Relaxed structures from a DFT study of these cases:
- MoCl5 adsorbed on a full inhibitor layer of dichlorodimethylsilane (bound by SiMe2Cl2 + H* → SiC2H6Cl* + HCl; 2.8 per nm²) on amorphous SiO2 with 4.1 OH per nm²
- the reaction O-H* + MoCl5 → O-MoCl4* + HCl at a full inhibitor layer of dichlorodimethylsilane (bound by SiMe2Cl2 + H* → SiC2H6Cl* + HCl; 2.8 per nm²) on amorphous SiO2 with 4.1 OH per nm²
- the reaction O-[C2H6ClSi]* + MoCl5 → O-MoCl4* + [C2H6ClSi]Cl at a full inhibitor layer of dichlorodimethylsilane (bound by SiMe2Cl2 + H* → SiC2H6Cl* + HCl; 2.8 per nm²) on amorphous SiO2 with 4.1 OH per nm²
- MoCl5 adsorbed on a full inhibitor layer of dichlorodimethylsilane (bound by SiMe2Cl2 + H* → SiC2H6Cl* + HCl; 2.8 per nm²), less one molecule per cell, on amorphous SiO2 with 4.1 OH per nm²
- the reaction O-H* + MoCl5 → O-MoCl4* + HCl at a full inhibitor layer of dichlorodimethylsilane (bound by SiMe2Cl2 + H* → SiC2H6Cl* + HCl; 2.8 per nm²), less one molecule per cell, on amorphous SiO2 with 4.1 OH per nm²
- the reaction O-[C2H6ClSi]* + MoCl5 → O-MoCl4* + [C2H6ClSi]Cl at a full inhibitor layer of dichlorodimethylsilane (bound by SiMe2Cl2 + H* → SiC2H6Cl* + HCl; 2.8 per nm²), less one molecule per cell, on amorphous SiO2 with 4.1 OH per nm²

They can include metastable forms and reference structures, such as a clean host or a free molecule. Learned potentials proposed many of the starting structures, and made any amorphous part.

A slab (C6Cl7H26MoO60Si32, net moment 1 μB), relaxed in r2SCAN+rVV10 with the first 34 atoms held:
132
Lattice="12.0481 0 0 -0.1842 12.0409 0 0 0 30" pbc="T T F"
H 6.495 8.504 6
H 1.397 2.37 6.221
H 5.891 4.253 6.189
H 11.44 11.547 6.235
O 0.269 11.591 6.618
O 0.771 2.226 6.933
O 8.161 3.645 7.092
H 10.633 4.226 7.212
Si 6.606 3.958 7.436
Si 6.571 8.685 7.449
Si 0.771 0.764 7.654
O 7.192 10.182 7.744
H 2.94 4.14 7.884
Si 9.444 3.98 8.027
O 5.941 2.668 8.148
O 7.549 7.546 8.092
O 5.076 8.57 8.086
O 2.237 0.405 8.21
O 6.488 5.182 8.481
O 9.145 0.083 8.704
O 11.695 0.874 8.784
O 9.067 5.368 8.81
O 3.884 10.753 8.875
O 9.703 2.679 8.951
Si 7.654 6.183 8.968
Si 7.948 10.878 9.001
Si 3.326 0.06 9.346
Si 10.2 1.178 9.301
Si 4.285 9.267 9.312
O 8.806 9.659 9.647
O 2.968 8.441 9.835
O 6.863 11.426 10.101
O 5.329 9.28 10.562
O 2.308 11.819 10.685
Si 2.999 4.317 9.335
O 2.994 5.907 9.508
O 4.471 1.167 9.665
Si 5.354 2.525 9.662
O 4.365 3.75 9.984
O 1.782 3.63 10.161
O 7.31 6.479 10.511
Si 2.841 7.043 10.62
O 6.529 2.668 10.786
O 10.351 1.102 10.902
Si 9.234 9.47 11.193
O 1.414 6.811 11.369
O 10.744 9.982 11.353
O 11.747 3.286 11.603
O 4.128 7.063 11.623
Si 1.317 3.347 11.688
O 9.032 7.969 11.734
Si 7.143 11.477 11.718
O 9.062 3.178 11.752
Si 10.468 2.367 11.921
Si 4.987 8.423 11.94
O 7.925 0.889 12.023
Si 7.613 2.469 11.972
Si 7.686 7.083 11.955
Si 2.018 0.338 12.116
O 8.269 10.401 12.082
O 2.01 1.966 12.208
O 0.307 11.912 12.279
O 6.433 7.974 12.515
Si 11.514 10.593 12.624
O 1.725 4.589 12.679
Si 1.184 6.123 12.835
O 5.988 11.23 12.832
O 4.005 9.315 12.864
O 8.004 5.896 12.985
O 0.495 9.419 13.031
O 2.744 11.67 13.245
O 10.748 1.752 13.392
O 7.132 2.831 13.479
O 11.742 6.083 13.493
H 5.013 4.771 13.743
O 10.413 11.115 13.731
O 1.935 7.193 13.821
Si 3.365 10.342 13.945
Si 1.165 8.578 14.246
Si 10.23 0.543 14.306
O 9.399 4.286 14.51
Si 8.57 5.68 14.488
Si 5.944 11.361 14.474
O 8.73 0.918 14.703
Si 7.415 1.901 14.793
C 4.77 4.581 14.791
O 9.629 6.876 14.844
O 6.171 0.877 14.884
H 3.715 4.829 14.935
Si 11.229 6.707 14.931
O 2.272 9.564 14.864
H 4.894 3.515 14.99
O 4.513 10.811 14.953
O -0.105 8.164 15.154
O 7.086 10.538 15.266
H 9.727 3.984 15.371
O 7.357 5.753 15.534
O 11.141 0.539 15.711
Cl 5.006 7.565 15.66
Cl 1.319 3.056 15.778
Si 5.776 5.642 15.92
O 7.454 2.839 16.102
O 11.678 5.846 16.226
H 9.328 8.986 16.573
Cl 1.989 0.081 16.673
Mo 0.145 1.446 16.821
H 7.938 7.929 16.795
H 7.837 2.434 16.889
Si 7.301 10.298 16.887
C 8.403 8.854 17.138
Cl 10.483 3.003 17.262
H 1.452 8.131 17.544
H 5.029 9.546 17.511
C 5.632 5.244 17.716
H 11.841 8.719 17.691
H 5.207 11.294 17.694
Cl 8.356 11.942 17.669
Si 11.938 6.236 17.812
C 5.711 10.334 17.827
H 5.97 4.223 17.9
H 1.973 4.952 18.018
H 4.6 5.337 18.06
C 0.497 7.969 18.051
H 8.659 8.744 18.193
H 6.251 5.923 18.305
C 1.061 5.05 18.61
H 0.63 4.061 18.756
Cl 10.104 6.11 18.77
H 5.925 10.214 18.891
Cl 0.153 1.062 19.052
H 0.653 8.132 19.12
H 1.335 5.443 19.592

A slab (C6Cl3H27O60Si32), relaxed in r2SCAN+rVV10 with the first 34 atoms held:
128
Lattice="12.0481 0 0 -0.1842 12.0409 0 0 0 27.5" pbc="T T F"
H 6.495 8.504 6
H 1.397 2.37 6.221
H 5.891 4.253 6.189
H 11.44 11.547 6.235
O 0.269 11.591 6.618
O 0.771 2.226 6.933
O 8.161 3.645 7.092
H 10.633 4.226 7.212
Si 6.606 3.958 7.436
Si 6.571 8.685 7.449
Si 0.771 0.764 7.654
O 7.192 10.182 7.743
H 2.94 4.14 7.884
Si 9.444 3.98 8.027
O 5.941 2.668 8.148
O 7.549 7.546 8.092
O 5.076 8.57 8.086
O 2.237 0.405 8.21
O 6.488 5.182 8.481
O 9.145 0.083 8.704
O 11.695 0.874 8.784
O 9.067 5.368 8.81
O 3.884 10.753 8.875
O 9.703 2.679 8.951
Si 7.654 6.183 8.968
Si 7.948 10.878 9
Si 3.326 0.06 9.347
Si 10.2 1.178 9.301
Si 4.285 9.267 9.312
O 8.806 9.659 9.647
O 2.968 8.441 9.835
O 6.863 11.426 10.101
O 5.329 9.28 10.562
O 2.308 11.819 10.685
Si 3.008 4.305 9.328
O 3.033 5.899 9.467
O 4.472 1.163 9.663
Si 5.354 2.52 9.657
O 4.366 3.742 9.989
O 1.789 3.621 10.15
O 7.297 6.469 10.511
Si 2.864 7.027 10.578
O 6.529 2.665 10.77
O 10.334 1.091 10.903
Si 9.209 9.47 11.209
O 1.415 6.802 11.271
O 11.717 3.284 11.532
O 10.701 9.987 11.46
O 4.132 7.046 11.602
O 9.04 3.175 11.748
Si 1.282 3.324 11.661
O 9.011 7.961 11.734
Si 7.121 11.479 11.721
Si 10.449 2.363 11.912
Si 4.978 8.412 11.933
O 7.898 0.889 12.028
Si 7.594 2.467 11.968
Si 7.67 7.076 11.954
Si 1.987 0.3 12.123
O 8.216 10.377 12.093
O 1.949 1.935 12.206
O 0.303 11.824 12.315
O 6.415 7.958 12.522
O 1.667 4.584 12.648
Si 1.148 6.134 12.723
Si 11.421 10.6 12.768
O 5.947 11.241 12.822
O 3.987 9.285 12.867
O 7.984 5.894 12.994
O 11.666 6.185 13.27
O 0.26 9.359 13.306
O 2.712 11.626 13.258
O 10.762 1.812 13.388
O 7.065 2.851 13.455
H 5.145 4.985 13.502
O 1.912 7.16 13.744
O 10.369 11.231 13.843
Si 3.337 10.295 13.955
Si 1.127 8.476 14.346
Si 10.253 0.692 14.43
O 9.263 4.186 14.5
C 4.776 4.747 14.502
H 3.732 5.066 14.546
Si 8.533 5.637 14.492
Si 5.906 11.377 14.46
H 4.816 3.665 14.634
O 8.686 0.997 14.677
Si 7.365 1.935 14.776
Si 11.258 6.504 14.83
O 6.126 0.89 14.879
O 9.667 6.747 14.894
O 2.26 9.492 14.881
O 4.488 10.794 14.954
H 9.893 4.036 15.214
O 7.065 10.567 15.252
H 2.176 3.603 15.357
O 0.03 7.821 15.364
O 7.32 5.779 15.535
O 11.661 5.226 15.729
Cl 4.994 7.618 15.702
O 11.104 0.912 15.79
H 0.928 2.419 15.786
Si 5.714 5.662 15.804
O 7.345 2.868 16.099
C 1.567 3.214 16.176
H 9.369 9.028 16.48
H 10.678 0.648 16.611
H 7.987 7.966 16.74
H 7.525 2.389 16.914
H 2.235 2.776 16.921
Si 0.533 4.551 16.905
Si 7.329 10.318 16.852
H 2.187 6.346 17.134
C 8.462 8.89 17.073
C 5.411 5.103 17.537
H 5.095 9.541 17.559
H 5.689 4.056 17.653
H 5.255 11.292 17.719
Cl 8.372 11.988 17.652
H 4.358 5.218 17.796
C 1.462 5.873 17.802
C 5.775 10.341 17.85
H 8.746 8.784 18.122
Cl 11.214 3.69 18.209
H 5.999 5.7 18.238
H 0.783 6.649 18.161
H 1.999 5.464 18.66
H 6.021 10.234 18.909

A slab (C6Cl8H27MoO60Si32, net moment 1 μB), relaxed in r2SCAN+rVV10 with the first 34 atoms held:
134
Lattice="12.0481 0 0 -0.1842 12.0409 0 0 0 30" pbc="T T F"
H 6.495 8.504 6
H 1.397 2.37 6.221
H 5.891 4.253 6.189
H 11.44 11.547 6.235
O 0.269 11.591 6.618
O 0.771 2.226 6.933
O 8.161 3.645 7.092
H 10.633 4.226 7.212
Si 6.606 3.958 7.436
Si 6.571 8.685 7.449
Si 0.771 0.764 7.654
O 7.192 10.182 7.744
H 2.94 4.14 7.884
Si 9.444 3.98 8.027
O 5.941 2.668 8.148
O 7.549 7.546 8.092
O 5.076 8.57 8.086
O 2.237 0.405 8.21
O 6.488 5.182 8.481
O 9.145 0.083 8.704
O 11.695 0.874 8.784
O 9.067 5.368 8.81
O 3.884 10.753 8.875
O 9.703 2.679 8.951
Si 7.654 6.183 8.968
Si 7.948 10.878 9.001
Si 3.326 0.06 9.346
Si 10.2 1.178 9.301
Si 4.285 9.267 9.312
O 8.806 9.659 9.647
O 2.968 8.441 9.835
O 6.863 11.426 10.101
O 5.329 9.28 10.562
O 2.308 11.819 10.685
Si 3.001 4.308 9.33
O 2.968 5.898 9.517
O 4.465 1.169 9.663
Si 5.35 2.524 9.651
O 4.369 3.754 9.985
O 1.787 3.582 10.122
O 7.298 6.476 10.507
Si 2.825 7.043 10.618
O 6.555 2.658 10.727
O 10.376 1.118 10.904
Si 9.23 9.494 11.206
O 1.387 6.81 11.365
O 10.713 10.031 11.486
O 11.752 3.324 11.581
O 4.113 7.061 11.621
O 9.064 3.196 11.726
Si 1.321 3.329 11.652
O 9.037 7.978 11.704
Si 7.132 11.486 11.721
Si 10.474 2.392 11.916
Si 7.623 2.471 11.921
Si 7.693 7.1 11.933
Si 4.983 8.418 11.937
O 7.935 0.893 12.01
Si 2.022 0.3 12.135
O 8.227 10.383 12.091
O 1.971 1.933 12.19
O 0.357 11.799 12.402
O 6.428 7.959 12.513
O 1.801 4.582 12.613
Si 1.237 6.103 12.835
Si 11.404 10.622 12.826
O 5.972 11.249 12.83
O 4.006 9.309 12.865
O 8.073 5.932 12.963
O 2.803 11.679 13.253
O 10.744 1.853 13.402
O 7.053 2.876 13.375
O 0.161 9.337 13.409
O 11.869 5.918 13.639
H 5.704 4.668 13.702
O 1.971 7.232 13.762
O 10.337 11.305 13.853
Si 3.387 10.333 13.958
H 4.138 5.344 14.099
Si 1.157 8.516 14.391
Si 10.207 0.755 14.459
H 2.142 2.845 14.507
C 5 4.826 14.518
Si 8.59 5.809 14.486
Si 5.945 11.39 14.475
O 9.278 4.351 14.645
O 8.661 1.153 14.729
Si 7.28 2.009 14.735
O 6.097 0.917 14.833
O 9.758 6.92 14.806
H 4.696 3.839 14.872
O 2.262 9.581 14.864
H 0.504 3.362 14.957
Si 11.301 6.54 15.047
O 4.541 10.782 14.973
O 7.14 10.633 15.247
C 1.395 2.834 15.302
H 1.123 1.799 15.512
H 9.279 3.992 15.549
O 7.394 6.127 15.494
O 0.161 7.819 15.481
Cl 4.91 7.715 15.658
H 3.054 5.661 15.78
Si 5.821 5.851 15.836
O 11.015 0.822 15.859
O 7.115 3.064 15.95
H 9.53 8.993 16.064
H 10.162 10.623 16.346
O 11.37 5.517 16.363
H 10.675 1.421 16.535
C 2.549 5.395 16.704
H 1.627 5.972 16.744
C 9.47 9.869 16.712
H 7.107 2.677 16.831
Si 2.15 3.606 16.777
Si 7.728 10.452 16.776
Cl 3.706 2.405 17.366
H 3.156 5.718 17.548
Cl 9.62 3.416 17.637
C 5.794 5.362 17.626
H 6.751 8.362 17.607
Cl 7.881 0.289 17.722
H 9.79 9.574 17.714
H 5.618 9.698 17.829
H 5.038 4.621 17.871
H 6.77 4.94 17.871
C 6.67 9.415 17.875
Mo 10.911 5.36 18.171
Cl 9.125 6.708 18.152
H 5.639 6.237 18.26
Cl 0.811 3.482 18.413
Cl 0.277 7.069 18.778
H 7.023 9.542 18.901
Cl 10.727 4.712 20.355

A slab (C4Cl6H21MoO60Si31, net moment 1 μB), relaxed in r2SCAN+rVV10 with the first 34 atoms held:
123
Lattice="12.0481 0 0 -0.1842 12.0409 0 0 0 30" pbc="T T F"
H 6.495 8.504 6
H 1.397 2.37 6.221
H 5.891 4.253 6.189
H 11.44 11.547 6.235
O 0.269 11.591 6.618
O 0.771 2.226 6.933
O 8.161 3.645 7.092
H 10.633 4.226 7.212
Si 6.606 3.958 7.436
Si 6.571 8.685 7.449
Si 0.771 0.764 7.654
O 7.192 10.182 7.744
H 2.94 4.14 7.884
Si 9.444 3.98 8.027
O 5.941 2.668 8.148
O 7.549 7.546 8.092
O 5.076 8.57 8.086
O 2.237 0.405 8.21
O 6.488 5.182 8.481
O 9.145 0.083 8.704
O 11.695 0.874 8.784
O 9.067 5.368 8.81
O 3.884 10.753 8.875
O 9.703 2.679 8.951
Si 7.654 6.183 8.968
Si 7.948 10.878 9.001
Si 3.326 0.06 9.346
Si 10.2 1.178 9.301
Si 4.285 9.267 9.312
O 8.806 9.659 9.647
O 2.968 8.441 9.835
O 6.863 11.426 10.101
O 5.329 9.28 10.562
O 2.308 11.819 10.685
Si 3.009 4.31 9.33
O 3.024 5.903 9.482
O 4.471 1.164 9.663
Si 5.356 2.52 9.66
O 4.37 3.745 9.987
O 1.791 3.631 10.156
O 7.294 6.479 10.508
Si 2.856 7.033 10.592
O 6.527 2.658 10.782
O 10.334 1.09 10.902
Si 9.22 9.472 11.203
O 1.409 6.801 11.298
O 10.716 9.99 11.426
O 11.722 3.28 11.535
O 4.125 7.055 11.615
O 9.044 3.179 11.744
Si 1.286 3.328 11.666
O 9.018 7.963 11.732
Si 7.125 11.471 11.723
Si 10.45 2.362 11.911
Si 7.664 7.092 11.946
Si 4.972 8.422 11.937
O 7.905 0.881 12.039
Si 7.605 2.46 11.972
Si 2.005 0.314 12.125
O 8.233 10.379 12.09
O 1.969 1.947 12.204
O 0.315 11.847 12.302
O 6.417 7.978 12.519
O 1.658 4.583 12.665
Si 11.445 10.607 12.727
Si 1.147 6.128 12.751
O 5.958 11.219 12.827
O 3.974 9.302 12.857
O 7.972 5.905 12.984
O 0.305 9.366 13.233
O 11.655 6.14 13.32
O 2.733 11.651 13.264
O 10.74 1.818 13.39
O 7.114 2.83 13.475
H 4.964 4.689 13.707
O 1.887 7.166 13.769
O 10.389 11.216 13.803
Si 3.349 10.315 13.959
Si 1.135 8.513 14.327
Si 10.302 0.661 14.43
Si 8.449 5.724 14.513
Si 5.937 11.334 14.472
O 8.742 0.977 14.74
O 9.258 4.329 14.678
Si 7.398 1.886 14.778
C 4.732 4.497 14.757
Si 11.162 6.64 14.789
O 9.582 6.885 14.834
O 6.165 0.852 14.879
H 3.663 4.676 14.901
O 2.254 9.526 14.876
H 4.93 3.447 14.974
O 4.511 10.773 14.963
O 7.108 10.515 15.219
O -0.031 7.916 15.311
H 9.055 3.858 15.5
O 7.227 5.881 15.531
Cl 4.753 7.498 15.539
O 11.203 0.7 15.765
O 11.543 5.439 15.894
Si 5.636 5.652 15.88
H 9.628 9.099 15.864
O 7.42 2.868 16.078
H 11.077 1.427 16.391
H 10.152 10.669 16.49
C 9.484 9.827 16.662
Si 7.708 10.294 16.734
H 7.49 2.375 16.906
Cl 1.573 2.973 17.127
Mo 0.193 4.733 17.374
Cl 2.008 6.142 17.365
H 6.895 8.091 17.38
Cl 10.448 3.203 17.641
H 9.769 9.359 17.607
C 5.517 5.248 17.678
C 6.72 9.107 17.737
H 5.65 9.305 17.694
Cl 7.738 0.067 17.794
H 6.18 4.412 17.907
H 4.498 4.965 17.945
H 5.807 6.098 18.296
H 7.05 9.17 18.777
Cl 11.703 5.523 19.412
